Relaxed structures: P63/mmc Ti2AlN(0001) on C2/m GaTe(20-1)

12 cells of Ti2AlN(0001) on 2 of GaTe(20-1), with [5-4-10] along [010]; the film is strained by +4.0% and +0.8% in the plane and −1.2% along its normal. The learned potential PET-MAD placed the film on the substrate, for up to three pairs of terminations. DFT then relaxed up to 6 Å on each side of the interface, with the rest of the substrate held and the rest of the film rigid, and the same atoms of each slab alone.

The strained slab of P63/mmc Ti2AlN(0001) alone (24 Al, 24 N and 48 Ti atoms), relaxed in r2SCAN+rVV10:
96
Lattice="-8.1425 0 0 2.0356 -11.8419 0 0 0 25.6" pbc="T T F"
Ti -3.437 -11.511 7.216
Ti -6.321 -10.524 7.216
Ti -1.062 -9.538 7.216
Ti -3.945 -8.551 7.216
Ti -6.829 -7.564 7.216
Ti -1.571 -6.577 7.216
Ti -4.455 -5.591 7.216
Ti -7.338 -4.604 7.216
Ti -2.08 -3.616 7.216
Ti -4.964 -2.63 7.216
Ti -7.848 -1.643 7.216
Ti -2.588 -0.656 7.216
N -1.686 -11.174 8.313
N -4.57 -10.187 8.313
N 0.689 -9.2 8.313
N -2.195 -8.213 8.313
N -5.079 -7.226 8.313
N 0.18 -6.239 8.313
N -2.704 -5.253 8.313
N -5.588 -4.266 8.313
N -0.329 -3.279 8.313
N -3.213 -2.292 8.313
N -6.097 -1.305 8.313
N -0.838 -0.318 8.313
Ti -5.192 -11.827 9.456
Ti 0.067 -10.841 9.456
Ti -2.817 -9.854 9.456
Ti -5.701 -8.867 9.456
Ti -0.442 -7.88 9.456
Ti -3.326 -6.893 9.456
Ti -6.209 -5.906 9.456
Ti -0.951 -4.92 9.456
Ti -3.835 -3.933 9.456
Ti -6.718 -2.946 9.456
Ti -1.46 -1.959 9.456
Ti -4.343 -0.972 9.456
Al -3.459 -11.49 11.682
Al 1.799 -10.503 11.682
Al -1.084 -9.517 11.682
Al -3.968 -8.53 11.682
Al 1.29 -7.543 11.682
Al -1.593 -6.556 11.682
Al -4.477 -5.569 11.682
Al 0.781 -4.582 11.682
Al -2.102 -3.596 11.682
Al -4.986 -2.609 11.682
Al 0.273 -1.622 11.682
Al -2.611 -0.635 11.682
Ti -5.2 -11.824 13.868
Ti 0.058 -10.837 13.868
Ti -2.825 -9.851 13.868
Ti -5.709 -8.864 13.868
Ti -0.45 -7.877 13.868
Ti -3.334 -6.89 13.868
Ti -6.218 -5.903 13.868
Ti -0.96 -4.916 13.868
Ti -3.843 -3.929 13.868
Ti -6.727 -2.943 13.868
Ti -1.468 -1.956 13.868
Ti -4.352 -0.969 13.868
N -1.694 -11.169 14.997
N -4.577 -10.182 14.997
N 0.681 -9.195 14.997
N -2.203 -8.208 14.997
N -5.086 -7.221 14.997
N 0.172 -6.235 14.997
N -2.711 -5.248 14.997
N -5.595 -4.261 14.997
N -0.337 -3.274 14.997
N -3.22 -2.287 14.997
N -6.104 -1.3 14.997
N -0.845 -0.314 14.997
Ti -3.446 -11.497 16.145
Ti -6.33 -10.51 16.145
Ti -1.071 -9.524 16.145
Ti -3.955 -8.537 16.145
Ti -6.839 -7.55 16.145
Ti -1.58 -6.563 16.145
Ti -4.464 -5.576 16.145
Ti -7.347 -4.589 16.145
Ti -2.089 -3.603 16.145
Ti -4.973 -2.616 16.145
Ti -7.856 -1.629 16.145
Ti -2.598 -0.642 16.145
Al -5.185 -11.834 18.355
Al 0.074 -10.847 18.355
Al -2.81 -9.86 18.355
Al -5.693 -8.873 18.355
Al -0.435 -7.886 18.355
Al -3.319 -6.899 18.355
Al -6.202 -5.913 18.355
Al -0.944 -4.926 18.355
Al -3.828 -3.939 18.355
Al -6.711 -2.952 18.355
Al -1.453 -1.965 18.355
Al -4.336 -0.979 18.355
